Relaxed point defects in ZrTa2Sc2C4 (R-3m)

Each is one defect in a periodic cell, named by the atoms that it adds and removes. Nearby atoms may have rearranged, and its site needn't be the most stable one. Unless it was free, the lattice is the bulk crystal's, which may come from another functional.

One interstitial He atom (C28HeSc14Ta14Zr7), relaxed in r2SCAN with the lattice free:
64
Lattice="-8.0723 -2.7963 0 14.5301 -2.7963 0 24.2168 -4.6606 13.3719" pbc="T T T"
Zr 6.46 -5.592 0.014
Zr -4.842 -2.796 0.019
Zr -1.613 -2.795 0.014
Zr 1.615 -2.796 0.014
Zr 4.845 -2.796 0.02
Zr 8.073 -2.796 0.019
Zr 11.303 -2.795 0.019
C 4.845 -4.659 1.414
C 8.074 -4.659 1.415
C 11.301 -4.66 1.415
C 0.001 -1.864 1.41
C 3.231 -1.865 1.414
C 6.458 -1.864 1.414
C 9.689 -1.865 1.415
Ta -3.224 -3.726 2.664
Ta 0.001 -3.731 2.655
Ta 3.227 -3.726 2.664
Ta 6.459 -3.732 2.664
Ta 9.688 -3.728 2.665
Ta 12.914 -3.726 2.655
Ta 16.149 -3.726 2.655
C 6.459 -5.587 3.937
C 9.688 -5.591 3.948
C 12.913 -5.595 3.937
C 16.15 -5.594 3.937
C 4.845 -2.796 3.947
C 8.075 -2.796 3.948
C 11.302 -2.796 3.948
Sc 14.532 -4.66 5.136
Sc 1.618 -4.66 5.199
Sc 4.846 -4.66 5.197
Sc 8.073 -4.658 5.199
Sc 11.301 -4.662 5.199
Sc 17.76 -4.661 5.197
Sc 20.989 -4.659 5.197
He 14.531 -4.66 7.079
Sc 20.988 -8.357 8.234
Sc 9.68 -5.594 8.203
Sc 12.89 -5.609 8.234
Sc 16.174 -5.607 8.234
Sc 19.375 -5.592 8.202
Sc 22.606 -5.584 8.203
Sc 25.838 -5.598 8.203
C 19.375 -7.453 9.462
C 25.826 -7.461 9.46
C 22.603 -7.448 9.46
C 14.531 -4.66 9.474
C 17.763 -4.662 9.462
C 20.986 -4.662 9.462
C 24.225 -4.664 9.46
Ta 14.532 -6.524 10.745
Ta 17.766 -6.528 10.745
Ta 20.99 -6.518 10.745
Ta 24.218 -6.524 10.738
Ta 27.448 -6.525 10.745
Ta 30.675 -6.525 10.745
Ta 33.899 -6.527 10.745
C 24.217 -8.39 11.99
C 27.448 -8.388 11.991
C 30.675 -8.388 11.991
C 19.375 -5.592 11.991
C 22.603 -5.59 11.99
C 25.835 -5.593 11.99
C 29.062 -5.593 11.991
